Relaxed point defects in AlSi29C29N (Cm)

Each is one defect in a periodic cell, named by the atoms that it adds and removes. Nearby atoms may have rearranged, and its site needn't be the most stable one. Unless it was free, the lattice is the bulk crystal's, which may come from another functional.

One N vacancy (Al3C87N2Si87, charge -3), loosely relaxed in r2SCAN:
179
Lattice="0 -9.2259 0 7.9977 -4.613 -0.0023 -0.0073 0 25.2331" pbc="T T T"
Al 2.679 -4.634 0.003
Si 2.627 -7.742 0.054
Si 2.513 -1.503 0.079
C 5.357 -12.313 1.883
C 0.071 -9.215 1.938
C 0.019 -6.131 1.88
C 5.363 -6.127 1.88
C 0.017 -3.084 1.88
C 5.355 -9.219 1.977
C 2.713 -7.648 1.979
C 2.705 -4.608 1.983
C 2.708 -1.566 1.987
Si 7.159 -12.323 2.48
Si 4.477 -10.771 2.532
Si 1.817 -9.224 2.526
Si 7.12 -9.224 2.522
Si 4.478 -7.674 2.532
Si 1.816 -6.135 2.536
Si 7.161 -6.121 2.479
Si 4.464 -4.613 2.532
Si 1.812 -3.088 2.537
C 7.131 -12.298 4.42
C 7.141 -9.229 4.44
C 7.133 -6.16 4.421
C 4.477 -4.617 4.446
C 4.476 -10.777 4.451
C 1.815 -9.23 4.457
C 4.475 -7.683 4.451
C 1.788 -6.155 4.453
C 1.788 -3.081 4.455
Si 5.363 -12.3 5.05
Si 2.689 -10.767 5.047
Si 0.027 -9.226 5.024
Si 5.359 -9.228 5.042
Si 2.689 -7.686 5.047
Si 5.362 -6.15 5.048
Si 2.684 -4.615 5.044
Si 0.018 -3.074 5.05
Si 0.016 -6.152 5.05
C 0.012 -9.221 6.948
C 5.346 -12.298 6.96
C 2.681 -10.761 6.96
C 5.345 -9.221 6.956
C 2.681 -7.681 6.96
C 0.009 -6.147 6.961
C 5.348 -6.144 6.959
C 2.68 -4.608 6.958
C 0.009 -3.07 6.962
Si 7.121 -12.301 7.568
Si 4.458 -10.763 7.569
Si 1.789 -9.225 7.563
Si 7.118 -9.226 7.57
Si 4.457 -7.686 7.568
Si 1.79 -6.149 7.569
Si 7.124 -6.147 7.568
Si 4.456 -4.613 7.569
Si 1.789 -3.073 7.569
C 7.116 -12.307 9.473
C 4.449 -10.769 9.473
C 1.783 -9.23 9.471
C 7.115 -9.23 9.474
C 4.45 -7.692 9.473
C 1.783 -6.155 9.474
C 7.115 -6.154 9.473
C 4.449 -4.617 9.474
C 1.783 -3.081 9.474
Si 5.337 -12.301 10.092
Si 2.667 -10.764 10.091
Si 0.005 -9.228 10.094
Si 5.336 -9.228 10.092
Si 2.671 -7.687 10.092
Si 0.002 -6.152 10.093
Si 5.333 -6.151 10.093
Si 2.671 -4.616 10.093
Si 0.004 -3.074 10.093
C 7.991 -13.833 11.99
C 5.325 -12.295 11.989
C 2.659 -10.757 11.989
C 7.992 -10.758 11.988
C 5.325 -9.219 11.989
C 2.658 -7.683 11.989
C 7.991 -7.682 11.988
C 5.326 -6.145 11.99
C 2.659 -4.607 11.991
Si 7.101 -12.297 12.615
Si 4.438 -10.761 12.615
Si 1.769 -9.226 12.618
Si 7.101 -9.225 12.615
Si 4.434 -7.684 12.616
Si 1.773 -6.149 12.617
Si 7.104 -6.148 12.616
Si 4.435 -4.613 12.616
Si 1.769 -3.071 12.616
C 7.095 -12.305 14.507
C 4.429 -10.768 14.507
C 1.764 -9.23 14.51
C 7.096 -9.229 14.505
C 4.43 -7.693 14.508
C 1.764 -6.155 14.509
C 7.095 -6.156 14.508
C 4.43 -4.617 14.508
C 1.765 -3.08 14.509
Si 7.98 -10.763 15.139
Si 5.317 -9.229 15.14
Si 2.652 -7.687 15.143
Si 7.984 -7.688 15.139
Si 5.313 -6.152 15.141
Si 2.651 -4.615 15.142
Si 7.982 -4.615 15.139
Si 5.316 -3.073 15.14
Si 2.648 -1.538 15.143
C 7.973 -10.755 17.023
C 5.307 -9.22 17.026
C 2.641 -7.681 17.029
C 7.974 -7.685 17.025
C 5.304 -6.146 17.027
C 2.642 -4.607 17.029
C 7.968 -4.606 17.024
C 5.302 -3.068 17.026
C 2.641 -1.532 17.029
Si 7.079 -12.292 17.66
Si 4.419 -10.758 17.672
Si 1.749 -9.224 17.666
Si 7.081 -9.226 17.667
Si 4.417 -7.689 17.672
Si 7.083 -6.153 17.66
Si 1.753 -6.145 17.672
Si 4.417 -4.612 17.667
Si 1.752 -3.074 17.671
C 7.072 -12.29 19.533
C 1.737 -9.228 19.537
C 7.074 -6.166 19.533
C 4.416 -4.616 19.549
C 4.411 -10.76 19.555
C 7.076 -9.229 19.551
C 4.413 -7.697 19.554
C 1.748 -6.149 19.553
C 1.749 -3.083 19.554
Si 7.969 -10.759 20.189
Si 5.301 -9.224 20.213
Si 2.628 -7.692 20.204
Si 7.968 -7.691 20.19
Si 5.298 -6.151 20.194
Si 2.642 -4.614 20.211
Si 7.944 -4.61 20.167
Si 5.297 -3.07 20.194
Si 2.623 -1.528 20.2
C 7.883 -4.603 21.996
C 7.966 -10.746 22.069
C 5.299 -9.217 22.117
C 2.619 -7.686 22.057
C 7.964 -7.69 22.068
C 5.286 -6.146 22.074
C 2.647 -4.607 22.107
C 5.28 -3.058 22.077
C 2.607 -1.522 22.059
Si 7.068 -12.293 22.708
Si 4.359 -10.762 22.738
Si 7.093 -9.222 22.716
Si 4.374 -7.672 22.739
Si 1.751 -6.172 22.739
Si 7.073 -6.151 22.714
Si 4.433 -4.609 22.706
Si 1.749 -3.056 22.741
Si 1.639 -9.224 22.775
C 7.082 -12.252 24.56
C 4.318 -10.833 24.591
N 7.168 -9.235 24.566
C 4.381 -7.591 24.588
C 1.727 -6.205 24.582
C 7.075 -6.219 24.559
N 4.539 -4.612 24.563
C 1.726 -3.09 24.575
Al 0.4 -9.284 25.088
Si 5.337 -12.287 25.211
Al 5.275 -9.22 25.223
Si 0.01 -6.176 25.202
Si 5.361 -6.158 25.204
Si 0.011 -3.057 25.198

One N vacancy (Al3C87N2Si87, charge -2, atomic moments summing to 0.4 μB), loosely relaxed in r2SCAN:
179
Lattice="0 -9.2259 0 7.9977 -4.613 -0.0023 -0.0073 0 25.2331" pbc="T T T"
Al 2.678 -4.627 0.004
Si 2.553 -10.68 0.082
Si 2.667 -7.759 0.073
C 5.354 -12.309 1.884
C 0.069 -9.214 1.928
C 0.017 -6.131 1.884
C 5.36 -6.125 1.883
C 0.014 -3.083 1.883
C 2.705 -10.78 1.98
C 5.357 -9.217 1.978
C 2.711 -7.649 1.98
C 2.702 -4.604 1.983
Si 7.154 -12.321 2.482
Si 4.476 -10.765 2.534
Si 1.815 -9.219 2.531
Si 7.119 -9.223 2.526
Si 4.48 -7.675 2.535
Si 1.812 -6.131 2.535
Si 7.158 -6.121 2.482
Si 4.462 -4.61 2.533
Si 1.809 -3.084 2.532
C 7.129 -12.298 4.419
C 7.14 -9.229 4.441
C 7.132 -6.157 4.419
C 4.475 -4.616 4.445
C 1.788 -3.078 4.449
C 4.473 -10.774 4.451
C 1.811 -9.228 4.454
C 4.473 -7.682 4.451
C 1.788 -6.153 4.451
Si 5.36 -12.3 5.047
Si 2.687 -10.765 5.044
Si 0.025 -9.224 5.025
Si 5.356 -9.225 5.041
Si 2.687 -7.685 5.044
Si 0.017 -6.151 5.048
Si 5.361 -6.148 5.046
Si 2.682 -4.611 5.041
Si 0.018 -3.073 5.047
C 0.01 -9.22 6.947
C 5.346 -12.296 6.958
C 2.679 -10.759 6.957
C 5.345 -9.22 6.955
C 2.68 -7.679 6.957
C 0.009 -6.146 6.959
C 5.347 -6.143 6.957
C 2.68 -4.607 6.955
C 0.01 -3.068 6.959
Si 7.122 -12.302 7.565
Si 4.456 -10.762 7.565
Si 1.789 -9.223 7.559
Si 7.119 -9.223 7.565
Si 4.456 -7.685 7.564
Si 1.789 -6.148 7.564
Si 7.122 -6.146 7.564
Si 4.456 -4.61 7.565
Si 1.789 -3.073 7.564
C 7.115 -12.306 9.472
C 4.45 -10.768 9.472
C 1.782 -9.231 9.469
C 7.114 -9.23 9.472
C 4.449 -7.692 9.471
C 1.783 -6.154 9.472
C 7.116 -6.154 9.472
C 4.448 -4.618 9.472
C 1.782 -3.079 9.472
Si 5.335 -12.302 10.088
Si 2.669 -10.764 10.087
Si 0.004 -9.226 10.09
Si 5.335 -9.226 10.088
Si 2.669 -7.689 10.086
Si 0.004 -6.151 10.089
Si 5.336 -6.151 10.088
Si 2.669 -4.613 10.088
Si 0.004 -3.076 10.089
C 7.992 -13.834 11.989
C 5.326 -12.296 11.989
C 2.659 -10.758 11.988
C 7.991 -10.759 11.987
C 5.326 -9.221 11.988
C 2.66 -7.683 11.988
C 7.992 -7.683 11.988
C 5.325 -6.146 11.988
C 2.66 -4.608 11.988
Si 7.102 -12.3 12.613
Si 4.436 -10.762 12.613
Si 1.771 -9.224 12.614
Si 7.102 -9.225 12.612
Si 4.436 -7.688 12.613
Si 1.77 -6.149 12.613
Si 7.102 -6.15 12.613
Si 4.436 -4.612 12.613
Si 1.771 -3.074 12.613
C 7.095 -12.305 14.507
C 4.43 -10.768 14.507
C 1.764 -9.231 14.509
C 7.095 -9.231 14.506
C 4.429 -7.694 14.507
C 1.765 -6.155 14.507
C 7.095 -6.156 14.507
C 4.43 -4.618 14.507
C 1.764 -3.08 14.508
Si 7.984 -10.764 15.138
Si 5.316 -9.227 15.14
Si 2.651 -7.689 15.142
Si 7.983 -7.691 15.138
Si 5.315 -6.153 15.14
Si 2.651 -4.614 15.141
Si 7.981 -4.614 15.138
Si 5.315 -3.076 15.14
Si 2.651 -1.539 15.142
C 7.975 -10.756 17.026
C 5.308 -9.222 17.028
C 2.642 -7.683 17.03
C 7.975 -7.686 17.025
C 5.304 -6.147 17.028
C 2.642 -4.609 17.029
C 7.969 -4.608 17.024
C 5.304 -3.069 17.028
C 2.641 -1.534 17.03
Si 7.081 -12.294 17.661
Si 4.418 -10.759 17.673
Si 1.75 -9.225 17.666
Si 7.083 -9.225 17.668
Si 4.419 -7.691 17.673
Si 7.082 -6.155 17.66
Si 1.754 -6.148 17.673
Si 4.418 -4.612 17.668
Si 1.754 -3.077 17.672
C 7.07 -12.291 19.536
C 1.735 -9.231 19.538
C 7.073 -6.168 19.534
C 4.412 -10.761 19.558
C 7.078 -9.231 19.553
C 4.412 -7.698 19.557
C 1.75 -6.153 19.558
C 4.414 -4.617 19.553
C 1.749 -3.084 19.557
Si 7.969 -10.762 20.191
Si 5.304 -9.225 20.215
Si 2.627 -7.7 20.202
Si 7.968 -7.692 20.191
Si 5.298 -6.153 20.195
Si 2.641 -4.615 20.215
Si 7.942 -4.613 20.165
Si 5.295 -3.072 20.196
Si 2.625 -1.53 20.199
C 7.878 -4.607 21.999
C 7.967 -10.752 22.074
C 5.303 -9.22 22.121
C 2.617 -7.699 22.065
C 7.965 -7.692 22.073
C 5.282 -6.149 22.077
C 2.643 -4.612 22.118
C 5.278 -3.058 22.081
C 2.608 -1.521 22.06
Si 7.065 -12.294 22.708
Si 4.362 -10.762 22.739
Si 7.098 -9.226 22.716
Si 4.377 -7.678 22.74
Si 1.75 -6.185 22.743
Si 7.068 -6.156 22.711
Si 4.432 -4.61 22.711
Si 1.749 -3.05 22.74
Si 1.633 -9.23 22.76
C 7.082 -12.259 24.566
C 4.328 -10.83 24.595
N 7.188 -9.234 24.57
C 4.395 -7.597 24.589
C 1.733 -6.238 24.594
C 7.069 -6.223 24.561
N 4.538 -4.609 24.569
C 1.737 -3.04 24.584
Al 0.317 -9.28 25.088
Si 5.336 -12.285 25.214
Al 5.296 -9.223 25.227
Si 0.011 -6.181 25.211
Si 5.355 -6.156 25.21
Si 0.014 -3.053 25.206

One C vacancy (Al3C86N3Si87, charge +2), loosely relaxed in r2SCAN:
179
Lattice="0 -9.2259 0 7.9977 -4.613 -0.0023 -0.0073 0 25.2331" pbc="T T T"
C 2.652 -10.748 1.877
C 7.985 -10.748 1.875
C 2.651 -7.697 1.877
C 7.982 -7.697 1.875
C 5.318 -6.135 1.876
C 5.316 -3.084 1.877
C 0.006 -9.221 1.96
C 5.337 -9.222 1.96
C 2.671 -4.608 1.96
Si 7.107 -12.309 2.501
Si 4.441 -10.755 2.505
Si 1.763 -9.226 2.526
Si 7.094 -9.226 2.526
Si 4.441 -7.696 2.504
Si 1.775 -6.143 2.506
Si 7.107 -6.143 2.502
Si 4.428 -4.614 2.528
Si 1.775 -3.083 2.505
C 7.099 -12.298 4.418
C 4.435 -10.777 4.422
C 1.785 -9.232 4.433
C 7.114 -9.232 4.432
C 4.435 -7.687 4.42
C 1.769 -6.164 4.422
C 7.099 -6.166 4.419
C 4.449 -4.619 4.433
C 1.768 -3.073 4.421
Si 7.995 -10.766 5.03
Si 5.326 -9.228 5.021
Si 2.663 -7.688 5.031
Si 7.994 -7.69 5.03
Si 5.327 -6.155 5.031
Si 2.66 -4.615 5.019
Si 7.992 -4.615 5.004
Si 5.326 -3.076 5.031
Si 2.663 -1.542 5.032
C 7.991 -13.835 6.937
C 5.325 -9.222 6.942
C 2.663 -7.68 6.949
C 7.994 -7.685 6.947
C -0.003 -6.145 6.949
C 5.323 -6.148 6.949
C 2.659 -4.609 6.938
C 5.323 -3.071 6.948
C 2.661 -1.537 6.949
Si 7.1 -12.293 7.517
Si 1.781 -9.224 7.517
Si 7.099 -6.157 7.518
Si 4.439 -10.761 7.554
Si 7.102 -9.226 7.551
Si 4.44 -7.691 7.554
Si 1.775 -6.146 7.553
Si 4.433 -4.613 7.55
Si 1.775 -3.079 7.552
C 7.1 -12.296 9.469
C 4.441 -10.769 9.47
C 1.787 -9.23 9.474
C 7.106 -9.232 9.468
C 4.442 -7.697 9.471
C 1.777 -6.155 9.468
C 7.099 -6.166 9.475
C 4.439 -4.621 9.466
C 1.776 -3.083 9.467
Si -0.003 -0.001 9.832
Si 5.33 -9.229 10.085
Si 2.669 -7.679 10.079
Si 5.315 -6.152 10.079
Si 0.007 -6.143 10.075
Si 2.663 -4.616 10.084
Si 0.006 -3.088 10.075
Si 5.316 -3.082 10.073
Si 2.667 -1.553 10.074
C 5.328 -9.222 11.993
C 2.656 -7.683 11.986
C 0.01 -6.157 11.982
C 5.328 -6.141 11.985
C 2.663 -4.612 11.991
C 0.01 -3.063 11.982
C 5.328 -3.092 11.98
C 2.645 -1.544 11.981
Si 4.451 -10.75 12.64
Si 7.09 -9.229 12.638
Si 4.444 -7.696 12.633
Si 1.783 -6.144 12.634
Si 4.428 -4.619 12.634
Si 1.781 -3.089 12.635
Si 7.062 -12.225 12.665
Si 1.88 -9.225 12.67
Si 7.051 -6.242 12.668
C 7.109 -12.308 14.52
C 4.442 -10.768 14.521
C 1.772 -9.229 14.521
C 7.108 -9.23 14.52
C 4.442 -7.693 14.518
C 1.777 -6.154 14.52
C 7.109 -6.151 14.518
C 4.44 -4.618 14.52
C 1.777 -3.082 14.519
Si -0.003 -9.226 15.167
Si 5.329 -9.226 15.164
Si 2.668 -7.675 15.165
Si 0.008 -6.143 15.165
Si 5.316 -6.148 15.164
Si 2.663 -4.614 15.162
Si 0.009 -3.085 15.165
Si 5.318 -3.081 15.165
Si 2.666 -1.553 15.164
C 5.33 -12.296 17.046
C 2.662 -10.758 17.045
C -0.004 -9.221 17.04
C 5.328 -9.221 17.045
C 2.662 -7.683 17.046
C -0.002 -6.147 17.047
C 5.33 -6.146 17.045
C 2.662 -4.608 17.044
C -0.003 -3.068 17.046
Si 7.107 -12.301 17.683
Si 4.442 -10.76 17.683
Si 1.774 -9.225 17.681
Si 7.104 -9.225 17.677
Si 4.442 -7.69 17.683
Si 1.776 -6.147 17.686
Si 7.107 -6.148 17.683
Si 4.438 -4.612 17.681
Si 1.776 -3.076 17.685
C 7.109 -12.308 19.571
C 4.445 -10.765 19.572
C 1.774 -9.231 19.563
C 7.106 -9.231 19.561
C 4.444 -7.695 19.571
C 1.779 -6.153 19.574
C 7.111 -6.152 19.57
C 4.441 -4.618 19.564
C 1.777 -3.081 19.573
Si 2.664 -10.761 20.195
Si 0.003 -9.226 20.212
Si 5.335 -9.226 20.212
Si 2.663 -7.693 20.195
Si -0.003 -6.148 20.196
Si 5.329 -6.149 20.194
Si 2.669 -4.613 20.212
Si -0.004 -3.08 20.196
Si 5.328 -3.08 20.195
C 2.659 -10.751 22.08
C 0.004 -9.221 22.122
C 5.336 -9.221 22.122
C 2.658 -7.69 22.08
C -0.007 -6.139 22.081
C 5.325 -6.138 22.079
C 2.67 -4.608 22.122
C -0.007 -3.077 22.081
C 5.325 -3.078 22.08
Si 7.098 -12.284 22.719
Si 4.43 -10.779 22.721
Si 1.792 -9.224 22.708
Si 7.124 -9.224 22.706
Si 4.431 -7.671 22.72
Si 1.764 -6.165 22.722
Si 7.096 -6.165 22.72
Si 4.458 -4.611 22.708
Si 1.765 -3.058 22.721
C 7.05 -12.228 24.572
C 4.377 -10.849 24.573
N 1.865 -9.227 24.565
N 7.196 -9.226 24.563
C 4.385 -7.615 24.572
C 1.711 -6.236 24.575
C 7.043 -6.236 24.572
N 4.531 -4.614 24.565
C 1.718 -3.002 24.573
Si 5.325 -12.289 25.217
Si 7.988 -10.778 25.216
Al 5.32 -9.228 25.22
Si 2.659 -7.676 25.217
Si 5.323 -6.165 25.217
Al 2.654 -4.615 25.22
Al 7.985 -4.615 25.217
Si -0.008 -3.063 25.217
Si 2.657 -1.552 25.217

One C vacancy (Al3C86N3Si87, charge -2), loosely relaxed in r2SCAN:
179
Lattice="0 -9.2259 0 7.9977 -4.613 -0.0023 -0.0073 0 25.2331" pbc="T T T"
Si 0.01 -6.174 0.021
Al 2.679 -4.625 -0.002
Si 5.34 -3.083 -0.001
C 2.671 -7.722 1.897
C 0.009 -6.171 1.93
C 5.332 -6.154 1.884
C 0.005 -3.097 1.902
C 5.32 -3.1 1.902
C 2.664 -1.539 1.884
C 5.348 -9.242 1.969
C 2.684 -4.622 1.982
C 0.019 -0.021 1.977
Si 7.12 -12.331 2.517
Si 4.451 -10.767 2.512
Si 1.776 -9.246 2.536
Si 7.111 -9.249 2.529
Si 4.458 -7.721 2.51
Si 1.791 -6.166 2.519
Si 7.124 -6.167 2.513
Si 4.44 -4.631 2.539
Si 1.785 -3.096 2.516
C 7.107 -12.316 4.436
C 4.442 -10.789 4.433
C 1.793 -9.245 4.446
C 7.124 -9.245 4.445
C 4.446 -7.698 4.431
C 1.783 -6.177 4.439
C 7.108 -6.177 4.433
C 4.459 -4.633 4.447
C 1.779 -3.084 4.436
Si 5.336 -9.239 5.032
Si 0.005 -6.167 5.047
Si 2.67 -4.626 5.035
Si 0.004 -3.089 5.049
Si 5.336 -3.088 5.049
Si 0.002 -0.015 5.036
Si 2.673 -7.7 5.05
Si 5.337 -6.167 5.05
Si 2.671 -1.552 5.052
C 5.33 -9.227 6.947
C 2.664 -4.613 6.949
C -0.001 -0.002 6.95
C 5.331 -12.301 6.956
C 2.666 -7.689 6.957
C 0 -6.153 6.956
C 5.331 -6.152 6.957
C 0 -3.075 6.957
C 2.665 -1.539 6.958
Si 7.109 -12.306 7.566
Si 4.443 -10.765 7.569
Si 1.776 -9.229 7.568
Si 7.108 -9.229 7.564
Si 4.443 -7.693 7.569
Si 1.777 -6.153 7.568
Si 7.109 -6.154 7.568
Si 4.441 -4.616 7.567
Si 1.777 -3.08 7.569
C 7.106 -12.304 9.469
C 4.44 -10.765 9.472
C 1.773 -9.228 9.471
C 7.105 -9.228 9.469
C 4.44 -7.69 9.472
C 1.775 -6.152 9.472
C 7.106 -6.152 9.471
C 4.44 -4.615 9.47
C 1.775 -3.078 9.472
Si 7.993 -13.835 10.091
Si 5.327 -12.298 10.091
Si 2.661 -10.76 10.092
Si 7.993 -10.76 10.089
Si 5.327 -9.223 10.093
Si 2.661 -7.685 10.092
Si 7.993 -7.685 10.09
Si 5.327 -6.147 10.092
Si 2.662 -4.61 10.093
C 7.988 -13.822 11.987
C 5.322 -12.286 11.987
C 2.655 -10.746 11.988
C 7.988 -10.747 11.986
C 5.321 -9.21 11.989
C 2.655 -7.672 11.989
C 7.988 -7.671 11.987
C 5.322 -6.134 11.987
C 2.657 -4.597 11.989
Si 7.099 -12.287 12.616
Si 4.433 -10.751 12.615
Si 1.767 -9.212 12.62
Si 7.1 -9.212 12.615
Si 4.432 -7.673 12.616
Si 1.767 -6.137 12.618
Si 7.099 -6.135 12.615
Si 4.434 -4.6 12.618
Si 1.769 -3.061 12.616
C 7.097 -12.286 14.506
C 4.43 -10.752 14.504
C 1.766 -9.211 14.511
C 7.096 -9.209 14.505
C 4.429 -7.671 14.505
C 1.766 -6.135 14.507
C 7.097 -6.133 14.505
C 4.433 -4.6 14.51
C 1.769 -3.061 14.505
Si 7.984 -13.817 15.145
Si 5.32 -12.283 15.145
Si 2.653 -10.744 15.145
Si 7.985 -10.744 15.139
Si 5.311 -9.207 15.133
Si 2.652 -7.667 15.147
Si 7.989 -7.662 15.134
Si 5.32 -6.133 15.146
Si 2.655 -4.594 15.144
C 7.98 -13.802 17.031
C 5.315 -12.272 17.031
C 2.647 -10.731 17.032
C 7.978 -10.726 17.02
C 5.297 -9.195 17.008
C 2.643 -7.654 17.035
C 7.989 -7.643 17.011
C 5.317 -6.124 17.035
C 2.652 -4.582 17.028
Si 7.077 -9.178 17.622
Si 7.095 -12.265 17.679
Si 4.426 -10.739 17.669
Si 1.757 -9.196 17.676
Si 4.421 -7.664 17.674
Si 1.755 -6.115 17.677
Si 7.099 -6.118 17.675
Si 4.429 -4.589 17.674
Si 1.766 -3.051 17.671
C 7.052 -9.143 19.452
C 7.093 -12.261 19.566
C 4.425 -10.749 19.55
C 1.756 -9.198 19.562
C 4.409 -7.666 19.562
C 1.754 -6.11 19.562
C 7.104 -6.112 19.564
C 4.435 -4.6 19.556
C 1.773 -3.058 19.553
Si 7.98 -13.79 20.224
Si 5.317 -12.283 20.204
Si 2.647 -10.733 20.195
Si 7.934 -10.64 20.179
Si 5.317 -9.205 20.199
Si 7.983 -7.675 20.179
Si 2.627 -7.647 20.206
Si 5.322 -6.136 20.191
Si 2.664 -4.59 20.222
C 0.019 -3.165 22.04
C 7.974 -13.795 22.138
C 2.635 -10.721 22.083
C 5.354 -9.276 22.068
C 2.611 -7.631 22.097
C 5.335 -6.157 22.079
C 2.734 -4.565 22.126
C 5.278 -3.092 22.085
Si 7.524 -9.834 22.355
Si 4.426 -10.767 22.699
Si 1.767 -9.188 22.704
Si 4.467 -7.712 22.706
Si 7.109 -6.245 22.71
Si 4.479 -4.621 22.706
Si 1.76 -3.058 22.702
Si 7.019 -12.177 22.783
Si 1.719 -6.018 22.791
C 4.387 -10.866 24.573
N 1.871 -9.235 24.576
C 4.411 -7.652 24.573
C 1.751 -6.253 24.649
C 7.062 -6.284 24.576
N 4.546 -4.637 24.578
C 1.731 -3.019 24.575
C 7.053 -12.273 24.655
N 7.239 -9.284 24.724
Al 5.394 -9.261 25.187
Si 2.689 -7.696 25.224
Si 5.342 -6.196 25.207
Al 7.988 -4.656 25.22
Si -0.005 -3.143 25.21
Si 2.667 -1.567 25.206

One C vacancy (Al3C86N3Si87, charge +1, atomic moments summing to 0.5 μB), loosely relaxed in r2SCAN:
179
Lattice="0 -9.2259 0 7.9977 -4.613 -0.0023 -0.0073 0 25.2331" pbc="T T T"
C 7.979 -10.755 1.874
C 2.644 -7.704 1.875
C 7.977 -7.704 1.874
C 5.312 -6.142 1.875
C 5.311 -3.09 1.875
C 2.647 -1.528 1.875
C 5.331 -9.229 1.957
C 2.665 -4.615 1.958
C -0.001 -0.003 1.958
Si 7.101 -12.317 2.507
Si 4.435 -10.763 2.511
Si 1.756 -9.234 2.531
Si 7.088 -9.235 2.53
Si 4.434 -7.704 2.509
Si 7.101 -6.15 2.508
Si 1.769 -6.15 2.512
Si 4.422 -4.62 2.531
Si 1.77 -3.09 2.51
C 7.09 -12.31 4.417
C 4.424 -10.788 4.422
C 1.773 -9.243 4.432
C 7.105 -9.246 4.43
C 4.422 -7.699 4.418
C 1.759 -6.176 4.422
C 7.089 -6.178 4.417
C 4.44 -4.628 4.431
C 1.76 -3.083 4.419
Si 7.984 -10.781 5.041
Si 5.316 -9.24 5.028
Si 2.65 -7.702 5.044
Si 7.985 -7.704 5.035
Si 5.314 -6.167 5.036
Si 2.651 -4.626 5.027
Si 7.981 -4.628 5.019
Si 5.318 -3.087 5.042
Si 2.652 -1.551 5.045
C 5.312 -9.238 6.941
C 7.983 -7.706 6.938
C 5.304 -6.165 6.939
C 2.647 -4.623 6.938
C 7.973 -4.631 6.934
C 7.982 -10.781 6.951
C 2.642 -7.701 6.955
C 5.314 -3.084 6.952
C 2.646 -1.545 6.956
Si 7.082 -6.18 7.527
Si 7.093 -12.324 7.552
Si 4.426 -10.776 7.567
Si 1.747 -9.241 7.559
Si 7.09 -9.246 7.554
Si 4.422 -7.708 7.558
Si 1.763 -6.162 7.563
Si 4.423 -4.627 7.555
Si 1.762 -3.091 7.558
C 7.064 -6.22 9.429
C 7.095 -12.334 9.488
C 4.426 -10.783 9.479
C 7.093 -9.263 9.462
C 1.739 -9.248 9.505
C 4.416 -7.72 9.465
C 1.768 -6.167 9.472
C 4.429 -4.631 9.463
C 1.765 -3.093 9.465
Si 7.928 -4.695 10.007
Si 5.318 -9.242 10.088
Si 2.645 -7.698 10.095
Si 7.987 -7.725 10.061
Si -0.003 -6.17 10.084
Si 5.295 -6.176 10.068
Si 2.656 -4.621 10.087
Si 5.316 -3.093 10.088
Si 2.646 -1.552 10.094
C 5.365 -12.315 11.993
C 2.632 -10.732 11.998
C 5.333 -9.217 11.992
C 2.68 -7.653 11.996
C 0.025 -6.133 11.986
C 5.316 -6.143 11.969
C 2.674 -4.585 11.991
C 0.011 -3.068 11.967
Si 4.454 -10.743 12.638
Si 7.1 -9.215 12.626
Si 4.453 -7.683 12.624
Si 7.082 -6.171 12.551
Si 1.799 -6.122 12.628
Si 4.445 -4.609 12.622
Si 1.78 -3.063 12.625
Si 7.147 -12.241 12.672
Si 1.827 -9.149 12.696
C 7.126 -12.284 14.538
C 4.458 -10.755 14.524
C 7.121 -9.211 14.515
C 4.461 -7.676 14.517
C 1.792 -6.137 14.521
C 7.134 -6.113 14.465
C 4.453 -4.602 14.515
C 1.791 -3.063 14.517
C 1.806 -9.208 14.559
Si 5.346 -6.129 15.134
Si 0.017 -3.053 15.133
Si 5.337 -12.29 15.155
Si 2.684 -10.758 15.162
Si 0.02 -9.207 15.158
Si 5.344 -9.21 15.153
Si 2.69 -7.658 15.167
Si 0.022 -6.124 15.16
Si 2.677 -4.597 15.151
C 5.341 -12.284 17.046
C 0.008 -9.21 17.043
C 5.339 -9.209 17.042
C 0.011 -6.132 17.049
C 5.347 -6.133 17.033
C 2.674 -4.595 17.042
C 0.006 -3.051 17.033
C 2.676 -10.749 17.05
C 2.678 -7.666 17.054
Si 7.119 -12.289 17.675
Si 4.454 -10.75 17.677
Si 1.787 -9.213 17.673
Si 7.116 -9.21 17.667
Si 4.457 -7.675 17.674
Si 1.789 -6.133 17.681
Si 7.12 -6.135 17.674
Si 4.451 -4.601 17.668
Si 1.786 -3.064 17.674
C 7.117 -12.3 19.569
C 4.453 -10.758 19.572
C 1.782 -9.223 19.563
C 7.114 -9.222 19.558
C 4.453 -7.686 19.569
C 1.787 -6.145 19.574
C 7.118 -6.145 19.569
C 4.449 -4.612 19.559
C 1.783 -3.075 19.57
Si 5.335 -12.3 20.188
Si 2.67 -10.755 20.189
Si 0.01 -9.219 20.206
Si 5.343 -9.219 20.205
Si 2.671 -7.686 20.189
Si 0.004 -6.14 20.189
Si 5.337 -6.141 20.189
Si 2.676 -4.606 20.205
Si 0.003 -3.073 20.191
C 5.328 -12.301 22.078
C 2.662 -10.749 22.078
C 0.008 -9.218 22.121
C 5.339 -9.218 22.119
C 2.662 -7.688 22.079
C -0.004 -6.136 22.078
C 5.328 -6.135 22.078
C 2.674 -4.605 22.12
C -0.004 -3.075 22.08
Si 7.1 -12.282 22.716
Si 4.432 -10.777 22.717
Si 1.795 -9.222 22.704
Si 7.127 -9.222 22.703
Si 4.434 -7.669 22.717
Si 1.767 -6.163 22.718
Si 7.098 -6.163 22.718
Si 4.461 -4.609 22.704
Si 1.768 -3.056 22.718
C 7.049 -12.23 24.569
C 4.376 -10.85 24.571
N 1.864 -9.228 24.563
N 7.196 -9.229 24.562
C 4.384 -7.617 24.571
C 1.711 -6.237 24.572
C 7.042 -6.238 24.571
N 4.53 -4.615 24.563
C 1.718 -3.004 24.572
Si 5.323 -12.291 25.217
Si 7.987 -10.781 25.216
Al 5.318 -9.231 25.22
Si 2.657 -7.678 25.218
Si 7.989 -7.678 25.216
Si 5.321 -6.168 25.218
Al 2.652 -4.617 25.221
Al 7.984 -4.617 25.219
Si 2.656 -1.555 25.218
